Relaxed structures: AgHg2GaSe4

One point defect at a time was put into AgHg2GaSe4: Hg vacancy; Ga interstitial. The perfect cell has 32 atoms. Its lattice was held, and the atoms relaxed.

A neutral Hg vacancy in AgHg2GaSe4 (I-42m), 32-atom cell, relaxed in r2SCAN (VASP):
{"group": "I-4", "cell": {"a": 8.623, "c": 23.433}, "sites": [["Ag", "8g", 0.2382, 0.7474, 0.6309], ["Ga", "8g", 0.2482, 0.2494, 0.6288], ["Hg", "2a", 0, 0, 0], ["Hg", "2b", 0, 0, 0.5], ["Hg", "2c", 0, 0.5, 0.25], ["Hg", "4e", 0, 0, 0.2678], ["Hg", "4f", 0, 0.5, 0.0012], ["Se", "8g", 0.0124, 0.2427, 0.1844], ["Se", "8g", 0.0127, 0.7512, 0.43], ["Se", "8g", 0.0159, 0.7492, 0.9318], ["Se", "8g", 0.0228, 0.2754, 0.6887]]}

A neutral Hg vacancy in AgHg2GaSe4 (I-42m), 32-atom cell, relaxed in PBEsol (VASP):
{"group": "I-4", "cell": {"a": 8.514, "c": 23.485}, "sites": [["Ag", "8g", 0.236, 0.7472, 0.6305], ["Ga", "8g", 0.2463, 0.249, 0.629], ["Hg", "2a", 0, 0, 0], ["Hg", "2b", 0, 0, 0.5], ["Hg", "2c", 0, 0.5, 0.25], ["Hg", "4e", 0, 0, 0.2639], ["Hg", "4f", 0, 0.5, 0.0013], ["Se", "8g", 0.0085, 0.2434, 0.1841], ["Se", "8g", 0.0087, 0.7516, 0.4299], ["Se", "8g", 0.0127, 0.749, 0.9317], ["Se", "8g", 0.0196, 0.2768, 0.6899]]}

A neutral Ga interstitial in AgHg2GaSe4 (I-42m), 32-atom cell, relaxed in r2SCAN (VASP):
33
Lattice="-6.0971 -6.0971 0 -6.0971 6.0971 0 0 -6.0971 -11.7165" pbc="T T T"
Ag -6.162 -6.108 -11.691
Ga -3.01 -3.119 -11.642
Ga -3.105 -9.027 -11.545
Se -7.881 -7.604 -10.31
Se -4.317 -4.677 -10.343
Se -10.527 -4.497 -10.274
Se -7.795 -1.428 -10.292
Hg -6.073 -3.096 -9.295
Hg -6.101 -9.003 -9.014
Hg -9.106 -5.945 -8.402
Hg -2.956 -5.989 -8.341
Se -4.676 -1.591 -7.395
Se -7.402 -4.364 -7.257
Se -4.77 -7.476 -7.183
Se -1.165 -4.558 -7.132
Ga -6.132 -5.899 -5.899
Ga -5.867 -0.113 -5.941
Ag -3.114 -2.923 -5.765
Ag -9.091 -2.816 -5.767
Se -4.121 1.059 -4.686
Se -1.51 -1.133 -4.529
Se -4.546 -4.803 -4.41
Se -7.491 -1.153 -4.437
Hg -5.568 3.232 -4.056
Ga -7.8 1.581 -4.048
Hg -6.063 -3.011 -3.281
Hg -2.968 -0.003 -2.394
Hg -9.29 0.02 -1.606
Se -10.749 -1.978 -1.359
Se -7.517 -4.33 -1.303
Se -4.584 -1.694 -1.295
Se -7.652 1.877 -1.195
Ag -12.094 -0.035 -0.023

A neutral Ga interstitial in AgHg2GaSe4 (I-42m), 32-atom cell, relaxed in PBEsol (VASP):
33
Lattice="-6.0203 -6.0203 0 -6.0203 6.0203 0 0 -6.0203 -11.7423" pbc="T T T"
Ga -2.974 -3.049 -11.67
Ga -3.077 -8.924 -11.566
Se -4.329 -4.6 -10.399
Se -7.704 -7.506 -10.336
Se -10.449 -4.458 -10.3
Se -7.628 -1.423 -10.347
Hg -5.981 -3.049 -9.137
Hg -6.026 -8.92 -8.899
Hg -8.997 -5.915 -8.557
Hg -2.931 -5.945 -8.535
Se -4.561 -1.604 -7.345
Se -4.671 -7.373 -7.178
Se -7.393 -4.326 -7.247
Se -1.238 -4.53 -7.134
Ga -6.066 -5.823 -5.89
Ga -5.827 -0.133 -5.936
Ag -8.973 -2.775 -5.766
Ag -3.025 -2.941 -5.744
Se -4.032 1.022 -4.718
Se -1.493 -1.163 -4.501
Se -4.469 -4.732 -4.386
Se -7.43 -1.178 -4.405
Hg -11.354 -2.732 -4.045
Ga -7.538 1.613 -4.045
Hg -5.958 -2.957 -3.202
Hg -2.956 -0.003 -2.433
Hg -9.293 0.078 -1.851
Se -10.67 -1.959 -1.364
Se -7.42 -4.298 -1.302
Se -4.571 -1.624 -1.252
Se -7.586 1.855 -1.255
Ag -11.922 -0.027 -0.058
Ag -6.15 0.066 -0.011
